Relaxed structures from a DFT study of these cases:
- an O vacancy with 2 N in place of 2 O beside it near the interface of amorphous Al2O3 on amorphous InGaZnO4
- an O vacancy near the interface of amorphous Al2O3 on amorphous InGaZnO4

They can include metastable forms and reference structures, such as a clean host or a free molecule. Learned potentials proposed many of the starting structures, and made any amorphous part.

A periodic cell (Al52Ga20In20N2O155Zn20, charge +4), relaxed in r2SCAN:
269
Lattice="11 0 0 0 11 0 0 0 25.6374" pbc="T T T"
O 7.56 9.491 0.25
O 0.279 9.917 0.191
Ga 8.252 3.759 0.341
O 5.544 7.138 0.392
In 2.558 3.947 0.503
Zn 6.977 0.283 0.726
Zn 3.585 0.543 0.68
Ga 5.666 5.318 1.037
O 8.877 5.36 1.069
In 3.507 7.497 1.116
O 1.349 7.726 1.141
In 9.414 9.108 1.065
O 5.979 3.291 1.16
In 10.904 6.139 1.185
O 3.82 5.366 1.355
O 3.137 2.214 1.641
O 9.114 2.698 1.615
Zn 0.016 2.886 1.646
O 3.32 9.827 1.597
O 0.43 0.961 1.718
Zn 1.44 9.662 1.834
O 0.907 4.496 2.18
O 5.806 0.344 2.348
O 8.763 10.663 2.417
O 9.618 7.557 2.537
Ga 5.782 2.176 2.562
O 6.355 5.649 2.819
Zn 8.395 5.857 2.943
Ga 10.348 0.332 3.062
O 4.284 7.724 3.083
Ga 2.848 2.061 3.441
Zn 8.852 2.915 3.514
O 0.362 9.749 3.488
In 4.232 9.914 3.497
O 1.017 6.744 3.727
O 7.142 2.152 3.824
O 4.592 2.758 3.877
Zn 4.952 4.766 3.932
Ga 1.31 4.904 3.982
Ga 10.697 8.007 3.989
In 7.341 10.965 4.119
O 2.897 0.412 4.201
O 9.337 4.611 4.222
O 1.615 3.042 4.335
Zn 2.84 7.159 4.271
In 6.009 7.375 4.31
O 10.09 1.501 4.459
O 5.987 9.439 4.467
O 3.182 5.236 4.58
O 7.905 6.945 5.004
Zn 1.557 10.237 5.034
O 2.916 8.874 5.123
O 8.731 10.079 5.441
Ga 5.74 2.487 5.475
O 6.166 4.316 5.514
Zn 0.148 2.944 5.647
O 10.616 8.158 5.8
O 0.831 4.928 5.925
In 8.293 5.041 5.941
O 6.61 0.96 5.952
O 5.045 6.878 6.145
In 9.718 0.576 6.439
In 2.796 4.117 6.402
O 4.17 2.412 6.575
In 8.612 8.282 6.588
Zn 0.26 6.561 6.743
O 0.747 10.776 6.716
In 3.825 8.332 6.928
Zn 2.783 0.977 7.036
O 9.734 2.665 7.011
O 1.518 2.542 7.152
Zn 5.653 5.427 7.332
O 4.143 10.443 7.301
O 9.36 6.35 7.397
O 1.698 7.708 7.632
In 6.328 10.882 7.674
O 7.418 4.468 7.769
O 7.027 8.883 7.844
Ga 0.749 9.315 7.872
O 8.432 0.451 8.133
O 4.013 4.569 8.068
In 8.094 2.582 8.486
Ga 4.413 2.748 8.534
O 6.079 1.914 8.649
In 0.247 3.108 8.735
O 10.093 9.094 8.718
Zn 8.469 5.585 9.02
O 4.154 8.352 9.027
O 3.302 1.237 9.085
Ga 3.817 10.265 9.198
O 5.956 6.137 9.256
O 1.906 9.853 9.282
O 9.438 3.888 9.595
Zn 2.252 7.684 9.6
O 10.864 1.288 9.713
In 6.266 8.184 9.659
O 5.603 10.444 9.884
Zn 1.598 0.615 10.024
O 1.698 3.931 9.983
In 9.348 10.925 9.973
Ga 9.977 7.952 10.244
Ga 4.681 5.297 10.271
O 8.329 7.065 10.306
O 4.559 3.434 10.381
O 0.526 7.034 10.482
Zn 6.109 1.407 10.573
O 8.07 1.538 10.583
O 3.196 6.409 10.769
Ga 2.887 3.012 11.143
O 9.722 9.43 11.4
In 9.31 2.874 11.567
In 1.237 5.363 11.572
O 3.275 9.322 11.61
O 2.243 1.38 11.666
O 5.829 8.474 11.888
O 5.421 5.905 12.031
Zn 7.569 6.221 12.022
Ga 4.2 7.475 11.985
Zn 4.94 10.344 12.052
O 5.218 1.232 12.236
O 0.044 3.675 12.221
O 8.134 4.429 12.378
O 2.843 4.226 12.525
O 10.205 1.083 12.761
Ga 1.03 1.274 13.003
Ga 2.11 9.106 13.021
Ga 9.691 9.05 13.231
O 8.242 7.823 13.254
Zn 4.45 4.719 13.351
O 0.445 8.302 13.485
O 3.246 7.659 13.556
O 0.65 5.622 13.676
Ga 6.605 8.5 13.682
Ga 5.948 1.834 13.783
O 1.631 10.696 13.867
O 7.767 2.068 13.982
O 5.889 3.689 14.039
Al 0.129 3.98 13.98
Al 7.764 3.958 14.037
O 6.018 10.21 13.977
O 1.041 2.49 14.352
Al 0.625 6.987 14.722
In 9.47 1.188 14.764
O 9.529 3.702 14.787
O 7.465 5.562 14.897
N 9.49 10.022 14.892
O 4.171 5.748 15.25
O 5.726 7.713 15.198
Al 3.731 7.598 15.343
O 3.522 9.533 15.312
O 5.051 1.312 15.368
Al 5.022 10.533 15.384
Al 2.002 10.431 15.598
O 2.05 6.864 15.733
Al 5.865 5.634 15.758
O 10.217 7.13 15.785
O 3.094 3.428 15.858
Al 1.49 2.526 16.094
O 0.735 4.282 16.149
Al 2.553 5.123 16.063
Al 8.538 6.449 16.088
O 2.251 0.954 16.364
Al 4.588 2.716 16.434
O 8.219 8.308 16.356
Al 9.969 8.874 16.368
O 0.707 9.509 16.385
O 10.583 1.87 16.5
Al 10.041 3.647 16.603
O 5.723 4.094 16.742
Al 6.528 8.264 16.864
O 5.647 9.869 16.895
O 8.811 4.904 17.03
O 7.614 2.352 17.235
O 6.767 6.41 17.189
O 4.082 7.701 17.35
Al 7.278 4.025 17.568
O 2.709 5.244 17.86
O 2.874 10.156 17.894
O 4.204 1.977 18.007
Al 4.361 9.32 18.022
O 1.509 2.592 18.095
Al 1.186 9.497 18.149
Al 2.605 0.989 18.205
Al 7.764 1.206 18.436
Al 2.945 6.876 18.449
O 10.257 8.972 18.389
O 9.965 3.298 18.456
Al 10.838 1.75 18.599
O 1.451 7.796 18.554
Al 1.421 4.306 18.652
O 6.692 8.358 18.663
O 0.871 0.185 18.784
O 9.317 0.615 18.804
O 0.135 5.505 18.794
Al 7.211 6.648 19.012
N 6.281 0.384 19.146
O 8.982 6.684 19.082
Al 10.758 7.233 19.133
O 7.434 4.627 19.238
Al 9.436 4.874 19.191
Al 4.905 1.589 19.581
Al 9.534 10.057 19.64
O 4.591 9.27 19.795
Al 6.401 9.573 19.929
O 3.363 0.762 20.048
O 3.542 6.697 20.116
O 6.042 6.332 20.325
O 0.423 1.903 20.427
O 1.957 4.193 20.369
O 5.949 2.794 20.484
O 8.085 9.726 20.465
Al 0.922 0.186 20.686
O 6.169 0.381 20.7
O 1.86 9.613 20.656
Al 6.167 4.594 20.774
O 9.739 4.695 20.933
O 0.043 7.378 20.888
Al 3.541 10.122 21.016
O 10.404 10.37 21.094
Al 2.949 5.426 21.161
Al 4.943 7.494 21.178
Al 1.272 2.972 21.484
O 6.212 8.733 21.6
O 4.394 4.532 21.682
Al 1.539 8.115 21.734
Al 0.009 5.758 21.805
Al 6.729 1.739 21.867
O 3.497 8.463 22.032
O 1.779 6.286 22.159
Al 7.652 9.591 22.184
O 8.346 2.393 22.268
O 7.174 4.849 22.284
Al 8.876 4.26 22.437
O 1.099 0.363 22.474
O 2.672 2.454 22.506
O 0.424 3.99 22.627
O 3.978 10.985 22.638
Al 4.143 3.316 22.931
Al 10.628 10.233 22.889
O 7.013 0.114 22.961
O 5.055 6.715 23.005
O 5.621 2.355 23.12
O 9.733 5.955 23.066
O 9.091 9.101 23.073
O 0.73 8.797 23.248
Al 2.535 0.834 23.265
Al 6.494 5.841 23.604
Al 4.093 8.073 23.652
Al 5.394 10.918 23.741
Al 9.245 7.46 23.799
Al 8.807 1.801 23.906
O 10.082 0.586 24.147
O 7.511 7.215 24.144
O 9.345 3.591 24.238
Al 0.133 3.952 24.345
O 5.329 9.217 24.277
O 4.068 3.498 24.681
O 2.798 8.003 24.775
O 2.206 0.515 24.923
Al 5.745 2.705 25.013
O 6.566 4.662 24.974
Al 1.012 8.363 25.013
O 5.233 0.87 25.239
O 7.543 2 25.16
O 0.99 5.188 25.217
Al 6.536 8.285 25.193
O 0.656 2.591 25.339
O 10.235 7.647 25.253
Al 0.506 0.75 25.489

A periodic cell (Al52Ga20In20N2O155Zn20), relaxed in r2SCAN:
269
Lattice="11 0 0 0 11 0 0 0 25.6374" pbc="T T T"
O 7.586 9.472 0.234
O 0.284 9.902 0.243
Ga 8.272 3.728 0.303
In 2.58 3.923 0.486
Zn 6.88 0.234 0.596
O 5.704 7.154 0.613
Zn 3.625 0.497 0.676
Ga 5.7 5.279 1.073
O 8.973 5.304 1.051
In 3.585 7.497 1.072
O 1.391 7.691 1.118
In 9.419 9.077 1.096
O 5.911 3.22 1.157
In 10.955 6.116 1.152
O 3.843 5.368 1.311
O 3.36 9.737 1.55
O 3.111 2.183 1.602
O 9.047 2.631 1.591
Zn 10.952 2.857 1.638
O 0.425 0.947 1.736
Zn 1.493 9.617 1.827
O 5.625 0.306 2.124
O 0.913 4.425 2.174
Ga 5.804 2.069 2.537
O 9.69 7.488 2.535
O 8.856 10.499 2.608
O 6.42 5.552 2.856
Zn 8.464 5.761 2.913
Ga 10.437 0.279 3.125
O 4.398 7.7 3.077
Ga 2.899 1.984 3.396
In 4.402 9.886 3.4
Zn 8.826 2.806 3.507
O 0.462 9.684 3.496
O 1.134 6.671 3.68
O 7.137 1.933 3.821
O 4.636 2.666 3.868
Zn 5.038 4.685 3.995
Ga 1.357 4.818 3.955
Ga 10.81 7.921 3.957
O 2.984 0.308 4.092
O 9.293 4.508 4.221
Zn 2.957 7.085 4.24
O 1.695 2.942 4.349
In 6.133 7.361 4.284
O 10.076 1.48 4.442
O 6.188 9.45 4.367
In 7.647 10.919 4.418
O 3.231 5.148 4.548
O 8.005 6.93 5.029
Zn 1.696 10.134 4.984
O 3.062 8.793 5.112
Ga 5.778 2.348 5.473
O 6.22 4.162 5.518
Zn 0.101 2.766 5.603
O 0.815 4.781 5.845
O 10.761 8.042 5.757
O 8.984 10.139 5.809
In 8.284 4.997 5.945
O 6.752 0.946 6.128
O 5.148 6.755 6.081
In 2.79 3.918 6.288
O 4.177 2.215 6.525
Zn 0.337 6.417 6.704
In 8.795 8.211 6.671
O 1.017 10.639 6.734
In 3.959 8.212 6.899
In 9.982 0.401 7.11
Zn 2.793 0.809 7.051
O 1.505 2.425 7.13
O 9.742 2.525 7.101
Zn 5.638 5.296 7.348
O 4.253 10.316 7.329
O 9.45 6.23 7.374
O 1.844 7.501 7.574
O 7.038 8.779 7.723
O 7.446 4.427 7.793
Ga 0.911 9.097 7.793
In 6.406 10.82 7.83
O 3.975 4.408 7.956
O 8.393 0.372 8.531
Ga 4.381 2.642 8.475
In 8.055 2.56 8.517
O 10.191 8.907 8.452
O 6.037 1.857 8.745
In 0.276 3.071 8.719
Zn 8.541 5.559 9.022
O 4.204 8.181 8.998
O 3.335 1.114 9.059
O 10.909 1.008 9.243
Ga 3.869 10.083 9.198
O 5.938 6.012 9.267
O 1.974 9.682 9.276
In 6.334 8.051 9.524
O 9.513 3.891 9.588
Zn 2.291 7.524 9.586
Zn 1.619 0.492 9.923
O 5.648 10.2 9.912
O 1.681 3.929 9.975
Ga 9.993 7.988 10.101
O 8.306 7.119 10.228
O 4.567 3.395 10.398
Ga 4.734 5.288 10.424
O 0.485 6.963 10.378
In 9.339 0.271 10.482
O 7.945 1.891 10.686
Zn 5.997 1.833 10.752
O 3.226 6.367 10.829
Ga 2.847 3.026 11.127
O 9.71 9.404 11.292
O 2.18 1.379 11.534
In 9.231 3.203 11.628
In 1.276 5.403 11.62
O 3.335 9.276 11.687
Zn 4.996 10.325 11.923
O 5.463 5.975 12.072
Ga 4.268 7.514 12.109
Zn 7.509 6.483 12.167
O 10.175 1.123 12.286
O 0.047 3.727 12.281
O 5.338 1.107 12.367
O 5.817 8.634 12.411
O 2.849 4.167 12.542
O 8.079 4.677 12.469
Ga 0.95 1.282 12.859
Ga 2.273 9.142 13.234
Ga 9.746 9.087 13.15
O 8.231 7.891 13.352
O 0.517 8.343 13.359
Zn 4.423 4.678 13.451
O 3.137 7.378 13.512
O 0.63 5.65 13.636
O 1.542 10.806 13.799
Ga 6.103 1.659 13.937
O 7.907 2.146 13.909
O 5.893 3.589 13.967
Al 7.681 4.02 14.075
Al 0.043 4.055 14.082
Ga 6.745 8.82 14.07
O 0.652 2.336 14.336
In 9.593 1.154 14.638
Al 0.647 7.066 14.586
N 9.382 10.133 14.623
O 6.514 10.539 14.744
O 9.407 3.933 14.835
O 7.364 5.556 15.063
O 3.066 9.266 15.073
O 4.075 5.698 15.264
Al 3.576 7.537 15.319
O 5.691 7.652 15.3
O 10.182 7.282 15.524
O 5.262 1.535 15.611
Al 1.881 10.459 15.559
O 2.968 3.408 15.736
O 1.913 6.799 15.746
Al 5.742 5.797 15.841
Al 8.638 6.518 15.928
O 0.625 4.26 15.974
Al 2.384 5.075 16.022
Al 9.806 9.021 15.995
Al 1.327 2.512 16.075
O 2.164 0.99 16.299
Al 5.926 0.098 16.365
Al 4.495 2.894 16.447
O 8.151 8.242 16.361
O 0.475 9.645 16.355
O 10.474 1.934 16.56
Al 9.788 3.657 16.645
O 5.657 4.197 16.786
O 5.332 9.578 16.904
Al 6.477 8.196 16.968
O 8.021 2.912 17.174
O 8.929 5.239 17.161
O 3.829 7.568 17.302
O 6.603 6.383 17.418
Al 7.236 4.494 17.551
O 2.455 5.165 17.809
O 2.688 10.192 17.756
Al 4.021 9.174 17.937
O 4.135 2.087 17.963
O 1.489 2.609 18.044
Al 2.568 1.063 18.143
Al 0.951 9.608 18.068
N 6.412 0.501 18.223
Al 7.845 1.546 18.193
Al 2.623 6.811 18.352
O 10.279 3.573 18.493
Al 10.873 1.846 18.627
O 1.341 7.977 18.583
O 10.161 9.14 18.573
Al 1.129 4.309 18.679
O 6.759 8.484 18.728
O 0.8 0.236 18.819
O 9.293 0.944 18.881
O 0.127 5.783 18.915
Al 9.448 5.089 19.226
Al 7.208 6.803 19.181
O 7.491 4.754 19.302
Al 10.675 7.479 19.301
Al 5.059 1.532 19.383
O 8.94 6.861 19.382
Al 6.363 9.998 19.646
O 4.523 9.292 19.66
Al 9.461 10.344 19.659
O 3.306 0.877 19.876
O 3.424 6.719 19.94
O 5.932 6.372 20.341
O 0.444 1.946 20.44
O 6.057 2.784 20.352
O 1.873 4.239 20.353
O 7.946 10.193 20.449
Al 0.947 0.221 20.715
O 5.607 0.37 20.723
Al 6.162 4.613 20.759
Al 4.838 7.748 20.764
O 2.024 9.759 20.832
O 9.778 4.712 20.943
Al 3.719 10.448 20.905
O 0.096 7.492 21.027
Al 2.947 5.466 21.068
O 10.405 10.414 21.098
Al 1.298 2.998 21.494
O 6.184 8.741 21.488
O 4.384 4.537 21.585
Al 6.608 1.644 21.772
Al 0.052 5.789 21.825
Al 1.653 8.176 21.781
O 3.584 8.242 22.008
Al 7.574 9.601 22.079
O 8.279 2.328 22.22
O 1.819 6.272 22.163
O 7.195 4.85 22.271
Al 8.878 4.196 22.387
O 1.007 0.481 22.526
O 2.696 2.457 22.503
O 0.433 3.976 22.645
O 3.883 10.937 22.684
O 6.952 0.091 22.927
Al 4.149 3.373 22.899
Al 10.597 10.248 22.878
O 9.04 9.078 22.963
O 5.627 2.427 23.055
O 9.775 5.941 23.093
Al 2.487 0.845 23.297
O 0.759 8.869 23.279
O 5.015 6.415 23.535
Al 4.14 7.886 23.627
Al 6.576 5.755 23.68
Al 5.343 10.795 23.684
Al 8.731 1.73 23.849
Al 9.268 7.471 23.759
O 10.006 0.523 24.18
O 9.316 3.529 24.19
O 7.57 7.161 24.179
Al 0.101 3.918 24.338
O 5.349 9.111 24.254
O 4.079 3.485 24.664
O 2.821 8.015 24.752
O 2.181 0.511 24.96
Al 5.731 2.654 24.97
Al 1.04 8.382 25.012
O 5.185 0.827 25.117
O 7.501 1.931 25.131
O 6.689 4.588 25.052
O 1.006 5.131 25.21
O 10.255 7.668 25.228
Al 6.568 8.219 25.197
O 0.589 2.556 25.342
Al 0.475 0.725 25.507

A periodic cell (Al52Ga20In20N2O155Zn20, charge +3, net moment 1 μB), relaxed in r2SCAN:
269
Lattice="11 0 0 0 11 0 0 0 25.6374" pbc="T T T"
O 0.256 9.922 0.197
O 7.555 9.489 0.256
Ga 8.248 3.726 0.356
O 5.524 7.149 0.37
In 2.541 3.945 0.512
Zn 3.567 0.546 0.687
Zn 6.968 0.268 0.755
Ga 5.656 5.324 1.033
O 8.881 5.339 1.048
In 3.496 7.507 1.111
O 1.341 7.733 1.128
In 9.405 9.106 1.07
O 5.978 3.278 1.179
In 10.898 6.137 1.179
O 3.81 5.372 1.342
O 3.122 2.218 1.64
O 9.102 2.655 1.616
O 3.322 9.818 1.585
O 0.42 0.956 1.722
Zn -0.001 2.882 1.659
Zn 1.442 9.688 1.822
O 0.906 4.487 2.177
O 5.799 0.335 2.372
O 8.748 10.653 2.421
O 9.628 7.543 2.519
Ga 5.793 2.168 2.586
O 6.355 5.658 2.798
Zn 8.389 5.857 2.92
Ga 10.331 0.33 3.062
O 4.293 7.726 3.075
Ga 2.844 2.058 3.439
Zn 8.856 2.919 3.514
O 0.362 9.753 3.466
In 4.24 9.915 3.485
O 1.05 6.742 3.692
O 7.157 2.141 3.834
O 4.585 2.745 3.885
Zn 4.963 4.765 3.92
Ga 1.333 4.905 3.97
Ga 10.725 7.999 3.954
In 7.333 10.971 4.143
O 2.888 0.399 4.161
O 9.331 4.621 4.209
O 1.625 3.045 4.341
Zn 2.861 7.161 4.283
In 6.003 7.381 4.326
O 10.111 1.513 4.452
O 5.979 9.445 4.487
O 3.196 5.235 4.577
O 7.913 6.975 4.968
Zn 1.56 10.233 5.013
O 2.932 8.884 5.114
O 8.768 10.109 5.417
Ga 5.708 2.505 5.497
O 6.141 4.321 5.492
Zn 0.151 2.979 5.647
O 10.665 8.181 5.751
O 0.847 4.941 5.904
In 8.257 5.073 5.905
O 6.555 0.965 5.955
O 5.027 6.876 6.151
In 9.761 0.587 6.427
In 2.804 4.132 6.407
O 4.148 2.427 6.618
In 8.669 8.312 6.566
Zn 0.274 6.578 6.712
O 0.806 10.799 6.719
In 3.839 8.367 6.926
O 9.751 2.658 7.005
Zn 2.746 0.966 7.114
O 1.525 2.576 7.172
O 9.378 6.365 7.329
Zn 5.632 5.424 7.356
O 4.102 10.457 7.38
O 1.726 7.705 7.604
O 7.417 4.486 7.733
O 7.009 8.897 7.737
In 6.27 10.901 7.683
Ga 0.786 9.311 7.847
O 8.387 0.482 8.073
O 3.973 4.581 8.137
In 8.074 2.618 8.414
O 10.067 9.056 8.53
Ga 4.363 2.734 8.583
O 6.063 1.966 8.665
In 0.259 3.11 8.744
Zn 8.498 5.622 8.945
O 4.164 8.331 9.013
O 3.274 1.217 9.156
O 5.942 6.081 9.303
O 1.886 9.792 9.337
Ga 3.828 10.217 9.337
O 9.45 3.943 9.529
In 6.287 8.154 9.526
O 10.882 1.255 9.612
Zn 2.247 7.649 9.584
In 9.322 10.963 9.849
O 5.673 10.477 9.853
Zn 1.568 0.563 10.059
O 1.671 3.911 10.059
Ga 9.997 7.939 10.097
Ga 4.56 5.28 10.209
O 8.345 7.101 10.217
O 4.485 3.412 10.429
O 0.492 6.953 10.374
Zn 6.11 1.463 10.573
O 8.116 1.613 10.562
O 3.17 6.457 10.839
Ga 2.838 2.972 11.228
O 9.936 9.488 11.15
In 9.144 3.15 11.484
In 1.23 5.364 11.576
O 6.078 8.281 11.644
O 3.561 9.413 11.572
O 2.149 1.342 11.711
Zn 7.24 6.335 11.771
O 5.33 5.782 12.023
Ga 4.4 7.478 11.972
Zn 5.444 10.203 12.041
O 5.318 1.206 12.257
O 10.937 3.588 12.277
O 8.066 4.681 12.374
O 2.793 4.171 12.632
Ga 10.216 9.489 12.975
Ga 2.487 9.231 13.053
Ga 1.198 1.128 13.22
O 10.483 0.331 13.265
Zn 4.493 4.597 13.346
O 0.771 8.475 13.421
O 0.576 5.7 13.611
O 3.63 7.849 13.625
O 7.934 2.17 13.706
O 8.805 8.603 13.65
Ga 6.106 1.71 13.831
Al 0.166 4.015 13.997
Al 7.816 4.047 14.004
O 6.322 10.517 13.972
O 2.108 10.735 14.046
O 5.962 3.701 14.251
O 1.037 2.486 14.386
Al 0.704 7.105 14.636
O 9.559 3.773 14.813
Ga 7.648 9.407 14.752
In 9.463 1.277 14.898
O 7.498 5.605 14.945
O 5.137 1.225 15.413
O 4.385 5.833 15.369
Al 3.861 7.627 15.423
Al 5.212 10.389 15.376
O 5.932 8.536 15.492
O 2.163 6.865 15.608
O 3.666 9.53 15.624
O 10.334 7.239 15.745
Al 5.954 5.182 15.839
Al 2.123 10.432 15.829
O 3.188 3.45 15.938
Al 8.749 6.368 15.995
N 8.739 10.512 15.965
Al 1.52 2.575 16.145
O 0.791 4.33 16.101
Al 2.636 5.156 16.093
O 2.333 1.039 16.439
O 0.621 9.607 16.398
O 10.712 1.942 16.55
Al 4.583 2.521 16.534
O 8.254 8.013 16.519
Al 9.868 8.965 16.51
Al 10.074 3.668 16.636
O 7.979 2.273 16.902
O 5.829 3.766 16.927
Al 6.559 7.935 17.028
O 8.834 4.918 17.058
O 6.524 6.198 17.301
O 5.575 10.309 17.263
Al 8.134 0.613 17.372
O 4.087 7.708 17.406
Al 7.45 3.758 17.671
O 2.696 5.289 17.886
O 2.709 10.167 17.876
Al 4.191 9.347 17.997
O 4.272 1.772 18.136
N 6.56 10.762 18.123
O 1.542 2.646 18.163
Al 1.055 9.508 18.195
Al 2.538 1.017 18.295
O 9.972 3.34 18.477
Al 2.932 6.899 18.518
O 10.21 8.977 18.471
Al 10.777 1.773 18.644
O 1.418 7.809 18.57
O 9.274 0.637 18.709
Al 1.438 4.341 18.72
O 6.641 8.266 18.74
O 0.809 0.218 18.819
O 0.137 5.519 18.855
Al 7.177 6.509 19.057
O 8.949 6.647 19.181
Al 10.713 7.234 19.204
O 7.495 4.516 19.294
Al 9.443 4.865 19.276
O 4.515 9.398 19.713
Al 9.472 10.173 19.657
Al 4.779 1.575 19.814
Al 6.33 9.723 19.868
O 3.147 0.8 20.143
O 3.551 6.695 20.164
O 1.986 4.209 20.421
O 6.033 6.253 20.383
O 8 9.887 20.449
O 0.382 1.936 20.462
O 5.831 2.828 20.534
O 5.875 0.429 20.608
Al 0.929 0.216 20.71
O 1.821 9.604 20.683
Al 6.14 4.55 20.854
O 0.024 7.364 20.945
O 9.76 4.66 21.002
Al 3.513 10.116 21.047
O 10.378 10.409 21.096
Al 2.951 5.444 21.244
Al 4.973 7.457 21.22
Al 1.271 2.977 21.513
O 6.172 8.755 21.527
Al 6.667 1.628 21.785
O 4.375 4.549 21.795
Al 1.515 8.122 21.763
Al 0.008 5.745 21.876
O 3.503 8.466 22.02
Al 7.612 9.577 22.148
O 8.264 2.368 22.246
O 1.775 6.314 22.214
O 7.154 4.835 22.338
O 1.057 0.376 22.501
O 2.662 2.434 22.53
Al 8.834 4.215 22.459
O 0.478 4.013 22.666
O 3.921 10.958 22.679
O 7.018 0.096 22.937
Al 10.586 10.239 22.886
Al 4.137 3.27 22.97
O 5.06 6.75 23.024
O 9.059 9.075 23.026
O 5.576 2.238 23.127
O 9.721 5.936 23.114
Al 2.496 0.821 23.294
O 0.704 8.817 23.26
Al 6.476 5.845 23.642
Al 4.091 8.122 23.654
Al 5.386 10.976 23.725
Al 9.228 7.459 23.801
Al 8.735 1.758 23.87
O 10.029 0.566 24.149
O 9.323 3.548 24.21
O 7.498 7.22 24.153
O 5.341 9.252 24.258
Al 0.101 3.944 24.36
O 4.068 3.462 24.711
O 2.789 8.038 24.767
O 2.173 0.515 24.951
Al 5.732 2.673 25.044
O 6.54 4.661 24.995
Al 0.997 8.38 25.017
O 7.517 1.992 25.163
O 0.976 5.179 25.225
O 10.221 7.659 25.25
Al 6.521 8.304 25.185
O 5.228 0.85 25.277
O 0.623 2.585 25.346
Al 0.466 0.751 25.495
